Relaxed structures: P4/mmm Sr2Nb5O9(001) on P63/mmc Ti(0001)

5 cells of Sr2Nb5O9(001) on 12 of Ti(0001), with [110] along [11-20]; the film is strained by +4.0% and +0.1% in the plane and −1.1% along its normal. The learned potential PET-MAD placed the film on the substrate, for up to three pairs of terminations. DFT then relaxed up to 6 Å on each side of the interface, with the rest of the substrate held and the rest of the film rigid, and the same atoms of each slab alone.

The interface (25 Nb, 45 O, 10 Sr and 60 Ti atoms), relaxed in r2SCAN+rVV10:
140
Lattice="5.86 0 0 -2.93 15.2247 0 0 0 34.56" pbc="T T F"
Ti 1.456 0.847 6.666
Ti 4.386 0.847 6.666
Ti -0.009 3.385 6.666
Ti 2.921 3.385 6.666
Ti 1.456 5.922 6.666
Ti 4.386 5.922 6.666
Ti -0.009 8.46 6.666
Ti 2.921 8.46 6.666
Ti -1.474 10.997 6.666
Ti 1.456 10.997 6.666
Ti -0.009 13.535 6.666
Ti 2.921 13.535 6.666
Ti 0 1.69 8.837
Ti 2.93 1.69 8.837
Ti 1.465 4.228 8.837
Ti 4.395 4.228 8.837
Ti 0 6.765 8.837
Ti 2.93 6.765 8.837
Ti -1.465 9.303 8.837
Ti 1.465 9.303 8.837
Ti 0 11.84 8.837
Ti 2.93 11.84 8.837
Ti -1.465 14.378 8.837
Ti 1.465 14.378 8.837
Ti 1.465 0.846 11.196
Ti 4.395 0.846 11.196
Ti 0 3.383 11.196
Ti 2.93 3.383 11.196
Ti 1.465 5.921 11.196
Ti 4.395 5.921 11.196
Ti 0 8.458 11.196
Ti 2.93 8.458 11.196
Ti -1.465 10.996 11.196
Ti 1.465 10.996 11.196
Ti 0 13.533 11.196
Ti 2.93 13.533 11.196
Ti 1.638 14.517 13.24
Ti -0.017 11.781 13.353
Ti 2.826 11.892 13.371
Ti -1.399 14.28 13.38
Ti -0.091 1.674 13.534
Ti 1.548 9.345 13.49
Ti -1.369 9.403 13.518
Ti 2.783 1.648 13.562
Ti 1.568 4.216 13.616
Ti 4.519 4.248 13.606
Ti -0.16 6.815 13.592
Ti 2.75 6.87 13.616
Ti 0.952 13.475 15.168
Ti 0.932 0.004 15.748
Ti -1.779 11.844 15.71
Ti 3.943 0.559 15.934
Ti 0.411 2.894 15.899
Ti 3.251 3.176 15.898
Ti 0.947 5.767 15.896
Ti 3.971 5.985 15.868
Ti 0.379 8.569 15.899
Ti 3.204 8.926 15.868
Ti 1.036 11.171 15.918
Ti -0.46 13.525 17.629
Nb 2.144 13.518 17.691
O -2.079 12.101 17.802
O -2.071 14.936 17.816
O 3.74 0.063 17.873
Nb 2.088 1.469 17.877
O 0.564 2.861 17.902
O 3.503 3.01 17.909
Nb -0.807 4.433 17.931
O 0.788 5.791 17.91
O 3.675 5.982 17.9
Nb 2.137 7.391 17.925
O 0.531 8.759 17.9
O 3.533 8.924 17.875
Nb -0.846 10.357 17.873
O 0.837 11.733 17.877
O -0.772 13.501 19.825
O 2.152 10.437 19.943
O 5.08 1.35 19.951
Nb 0.685 2.844 20.017
Nb 3.604 2.867 20.006
O 2.142 4.378 19.99
Nb 0.686 5.892 20.012
Nb 3.631 5.879 20.011
O -0.79 7.407 19.989
Nb 0.679 8.913 19.994
Nb 3.6 8.934 20.003
Nb -2.232 11.947 19.961
Nb 0.74 11.982 19.964
Nb 0.749 15.008 19.96
Nb -2.25 15.057 19.972
Nb 2.159 1.307 21.914
Nb -0.784 4.366 21.937
Nb 2.144 7.41 21.932
Nb -0.771 10.461 21.911
Nb 2.163 13.496 21.895
O 0.687 2.831 22.124
O 3.608 2.846 22.125
O 0.692 5.878 22.128
O 3.627 5.901 22.126
O 0.679 8.929 22.117
O 3.611 8.945 22.113
O -2.209 11.997 22.084
O 0.714 11.961 22.096
O -2.215 15 22.089
O 0.712 15.032 22.097
Sr 5.111 1.366 23.774
Sr 2.181 4.411 23.774
Sr -0.749 7.456 23.774
Sr 2.181 10.501 23.774
Sr -0.749 13.546 23.774
O 2.134 1.286 24.022
O -0.796 4.33 24.022
O 2.134 7.375 24.022
O -0.796 10.42 24.022
O 2.133 13.465 24.022
O 3.645 2.865 25.935
O 0.715 5.91 25.935
O 3.645 8.955 25.935
O 0.715 12 25.935
O -2.215 15.045 25.935
Nb 2.227 1.408 25.954
O 0.785 2.94 25.962
Nb -0.703 4.453 25.954
O 3.715 5.985 25.962
Nb 2.227 7.498 25.954
O 0.785 9.03 25.962
Nb -0.703 10.543 25.954
O -2.145 12.075 25.962
Nb 2.227 13.588 25.954
O 0.785 15.12 25.962
Sr 5.236 1.542 27.514
Sr 2.306 4.587 27.514
Sr -0.624 7.632 27.514
Sr 2.306 10.677 27.514
Sr -0.624 13.722 27.514
O 2.032 1.167 27.865
O 4.962 4.211 27.865
O 2.032 7.256 27.865
O -0.898 10.301 27.865
O 2.032 13.346 27.865

The strained slab of P4/mmm Sr2Nb5O9(001) alone (25 Nb, 45 O and 10 Sr atoms), relaxed in r2SCAN+rVV10:
80
Lattice="5.86 0 0 -2.93 15.2247 0 0 0 23.04" pbc="T T F"
O 0.975 2.849 6.563
O 3.9 2.848 6.564
O 0.974 5.889 6.563
O 3.901 5.89 6.563
O 0.974 8.937 6.563
O 3.902 8.936 6.564
O -1.956 11.982 6.563
O 0.972 11.981 6.564
O -1.957 15.025 6.564
O 0.972 15.026 6.563
Nb 2.435 1.326 6.668
Nb -0.495 4.371 6.668
Nb 2.435 7.416 6.668
Nb -0.495 10.46 6.668
Nb 2.435 13.505 6.668
Nb 0.974 2.845 8.595
Nb 3.903 2.851 8.596
Nb 0.973 5.895 8.596
Nb 3.904 5.889 8.595
Nb 0.974 8.934 8.596
Nb 3.903 8.94 8.596
Nb -1.956 11.98 8.596
Nb 0.974 11.986 8.596
Nb -1.956 15.031 8.596
Nb 0.974 15.025 8.595
O 5.367 1.325 8.676
O 2.437 4.369 8.675
O -0.493 7.414 8.676
O 2.437 10.459 8.676
O -0.493 13.505 8.675
Nb 2.433 1.319 10.58
Nb -0.497 4.364 10.58
Nb 2.433 7.409 10.58
Nb -0.497 10.453 10.58
Nb 2.433 13.498 10.58
O 0.975 2.848 10.76
O 3.899 2.842 10.761
O 0.969 5.887 10.761
O 3.905 5.893 10.76
O 0.975 8.938 10.76
O 3.899 8.932 10.761
O -1.955 11.983 10.76
O 0.969 11.977 10.76
O -1.961 15.022 10.76
O 0.975 15.028 10.76
Sr 5.39 1.368 12.411
Sr 2.46 4.413 12.411
Sr -0.47 7.458 12.411
Sr 2.46 10.503 12.411
Sr -0.47 13.548 12.411
O 2.413 1.288 12.658
O -0.517 4.333 12.658
O 2.413 7.378 12.658
O -0.517 10.423 12.658
O 2.413 13.468 12.658
Nb 2.506 1.411 14.59
O 1.064 2.942 14.599
O 3.924 2.868 14.572
Nb -0.424 4.455 14.59
O 0.994 5.913 14.572
O 3.994 5.987 14.599
Nb 2.506 7.5 14.59
O 1.064 9.032 14.599
O 3.924 8.958 14.572
Nb -0.424 10.545 14.59
O 0.994 12.003 14.572
O -1.866 12.077 14.599
Nb 2.506 13.59 14.59
O -1.936 15.048 14.572
O 1.064 15.122 14.599
Sr 5.516 1.544 16.151
Sr 2.586 4.589 16.151
Sr -0.345 7.634 16.151
Sr 2.586 10.679 16.151
Sr -0.345 13.724 16.151
O 2.311 1.169 16.501
O -0.619 4.214 16.501
O 2.311 7.259 16.501
O -0.619 10.304 16.501
O 2.311 13.349 16.501

The interface (25 Nb, 45 O, 10 Sr and 60 Ti atoms), relaxed in r2SCAN+rVV10:
140
Lattice="5.86 0 0 -2.93 15.2247 0 0 0 35.84" pbc="T T F"
Ti 1.456 0.847 7.126
Ti 4.386 0.847 7.126
Ti -0.009 3.385 7.126
Ti 2.921 3.385 7.126
Ti 1.456 5.922 7.126
Ti 4.386 5.922 7.126
Ti -0.009 8.46 7.126
Ti 2.921 8.46 7.126
Ti -1.474 10.997 7.126
Ti 1.456 10.997 7.126
Ti -0.009 13.535 7.126
Ti 2.921 13.535 7.126
Ti 0 1.69 9.297
Ti 2.93 1.69 9.297
Ti 1.465 4.228 9.297
Ti 4.395 4.228 9.297
Ti 0 6.765 9.297
Ti 2.93 6.765 9.297
Ti -1.465 9.303 9.297
Ti 1.465 9.303 9.297
Ti 0 11.84 9.297
Ti 2.93 11.84 9.297
Ti -1.465 14.378 9.297
Ti 1.465 14.378 9.297
Ti 1.465 0.846 11.657
Ti 4.395 0.846 11.657
Ti 0 3.383 11.657
Ti 2.93 3.383 11.657
Ti 1.465 5.921 11.657
Ti 4.395 5.921 11.657
Ti 0 8.458 11.657
Ti 2.93 8.458 11.657
Ti -1.465 10.996 11.657
Ti 1.465 10.996 11.657
Ti 0 13.533 11.657
Ti 2.93 13.533 11.657
Ti 1.534 9.307 13.812
Ti 2.846 1.617 13.935
Ti 4.393 4.123 13.921
Ti 0.048 6.788 13.897
Ti -0.04 11.795 13.885
Ti 1.343 4.317 14.016
Ti 2.896 6.726 13.981
Ti -1.433 9.374 13.97
Ti 1.495 14.269 13.96
Ti 0.078 1.775 14.058
Ti 3.066 11.91 14.063
Ti -1.584 14.476 14.053
Ti 1.459 10.956 15.943
Ti 4.33 0.799 15.998
Ti 2.86 3.376 15.997
Ti 4.479 5.878 15.964
Ti 0.17 8.469 16.005
Ti 2.984 8.519 16.019
Ti -0.113 13.46 16.001
Ti 1.593 0.879 16.822
Ti -0.335 3.463 16.821
Ti 1.653 6.18 16.775
Ti -1.284 10.764 16.756
Ti 2.576 13.449 16.809
O 1.704 0.868 18.75
O -0.527 3.651 18.743
O 1.768 6.435 18.683
O -1.182 10.461 18.672
O 2.398 13.264 18.736
Sr -0.888 6.806 19.097
Sr 2.022 10.08 19.072
Sr 4.971 0.838 19.163
Sr 2.054 3.818 19.178
Sr -0.884 13.087 19.176
O 3.461 8.438 20.477
O 0.531 8.461 20.482
O 3.507 2.336 20.646
O 3.524 5.361 20.641
Nb -0.931 9.989 20.64
O 0.589 11.547 20.625
O 0.571 14.571 20.641
Nb 2.01 6.915 20.65
Nb 2.065 13.042 20.747
Nb 2.018 0.842 20.767
Nb 5 3.858 20.756
O 0.549 5.359 20.845
O 3.469 11.545 20.838
O 0.586 2.343 20.902
O -2.342 14.566 20.892
O 4.874 3.855 22.641
O 2.046 6.995 22.563
O -0.887 9.915 22.556
O 1.943 13.056 22.635
O 2.138 0.842 22.651
Sr 4.952 0.84 22.891
Sr 2.033 3.877 22.888
Sr -0.897 6.918 22.891
Sr 2.031 9.991 22.886
Sr -0.897 13.032 22.887
O 0.562 2.367 24.515
O 3.492 2.363 24.516
O 0.562 5.408 24.516
O 3.493 5.412 24.515
O 0.562 8.457 24.515
O 3.492 8.453 24.516
O 0.562 11.498 24.516
O 3.493 11.502 24.515
O -2.368 14.543 24.516
O 0.562 14.547 24.515
Nb 2.027 0.842 24.683
Nb 4.957 3.887 24.683
Nb 2.027 6.932 24.683
Nb -0.903 9.977 24.683
Nb 2.027 13.022 24.683
O 4.955 0.84 26.581
O 2.025 3.885 26.581
O -0.905 6.93 26.581
O 2.025 9.975 26.581
O -0.905 13.02 26.581
Nb 0.565 2.36 26.691
Nb 3.491 2.368 26.693
Nb 0.561 5.413 26.693
Nb 3.495 5.405 26.691
Nb 0.566 8.45 26.691
Nb 3.491 8.458 26.693
Nb 0.561 11.502 26.693
Nb 3.495 11.495 26.691
Nb -2.369 14.548 26.693
Nb 0.566 14.54 26.691
Nb 2.03 0.849 28.612
Nb 4.96 3.893 28.612
Nb 2.03 6.938 28.612
Nb -0.9 9.983 28.612
Nb 2.03 13.028 28.612
O 0.566 2.371 28.731
O 3.49 2.365 28.733
O 0.56 5.41 28.733
O 3.496 5.416 28.731
O 0.566 8.461 28.731
O 3.49 8.455 28.733
O 0.56 11.5 28.733
O 3.496 11.506 28.731
O -2.37 14.544 28.733
O 0.566 14.551 28.731

The strained slab of P4/mmm Sr2Nb5O9(001) alone (25 Nb, 45 O and 10 Sr atoms), relaxed in r2SCAN+rVV10:
80
Lattice="5.86 0 0 -2.93 15.2247 0 0 0 23.04" pbc="T T F"
O 1.746 1.216 6.54
O 1.79 6.536 6.544
O 2.254 12.7 6.55
O -0.675 3.913 6.585
O -1.104 10.323 6.553
Sr 5.108 1.059 6.89
Sr 1.901 3.889 6.91
Sr -0.733 6.684 6.888
Sr 2.188 10.199 6.904
Sr -1.024 12.818 6.906
O 3.57 8.371 8.246
O 0.569 14.572 8.163
O 0.633 8.5 8.258
Nb 2.063 0.831 8.399
O 3.516 2.371 8.405
O 3.503 5.386 8.437
Nb 2.095 6.943 8.4
Nb -0.833 9.932 8.425
Nb 2.012 13.073 8.432
O -2.366 14.559 8.367
Nb 4.947 3.883 8.524
O 0.562 11.508 8.492
O 0.542 2.398 8.654
O 0.532 5.393 8.66
O 3.486 11.502 8.69
O 2.096 0.776 10.34
O 2.055 7.019 10.339
O 4.833 3.882 10.428
O -0.881 9.844 10.354
O 1.944 13.16 10.36
Sr 2.013 3.896 10.641
Sr 4.964 0.859 10.679
Sr -0.886 6.926 10.674
Sr 2.051 10.002 10.658
Sr -0.923 13.01 10.656
O 0.556 2.373 12.28
O 3.486 2.369 12.281
O 0.556 5.414 12.281
O 3.486 5.418 12.28
O 0.556 8.463 12.28
O 3.485 8.459 12.281
O 0.555 11.503 12.281
O 3.486 11.508 12.28
O -2.374 14.548 12.281
O 0.556 14.553 12.28
Nb 2.021 0.848 12.448
Nb 4.95 3.893 12.448
Nb 2.021 6.937 12.448
Nb -0.909 9.982 12.448
Nb 2.02 13.027 12.448
O 4.949 0.846 14.347
O 2.019 3.891 14.347
O -0.911 6.936 14.347
O 2.019 9.981 14.347
O -0.911 13.026 14.347
Nb 0.559 2.366 14.456
Nb 3.485 2.373 14.459
Nb 0.555 5.418 14.459
Nb 3.489 5.411 14.456
Nb 0.559 8.456 14.456
Nb 3.485 8.463 14.459
Nb 0.555 11.508 14.459
Nb 3.489 11.501 14.456
Nb 0.559 14.546 14.456
Nb -2.375 14.553 14.459
Nb 2.023 0.854 16.377
Nb 4.953 3.899 16.377
Nb 2.023 6.944 16.377
Nb -0.907 9.989 16.377
Nb 2.023 13.034 16.377
O 0.559 2.376 16.497
O 3.483 2.37 16.498
O 0.553 5.415 16.498
O 3.489 5.421 16.497
O 0.559 8.466 16.497
O 3.483 8.46 16.498
O 0.553 11.505 16.498
O 3.489 11.511 16.497
O -2.377 14.55 16.498
O 0.559 14.556 16.497
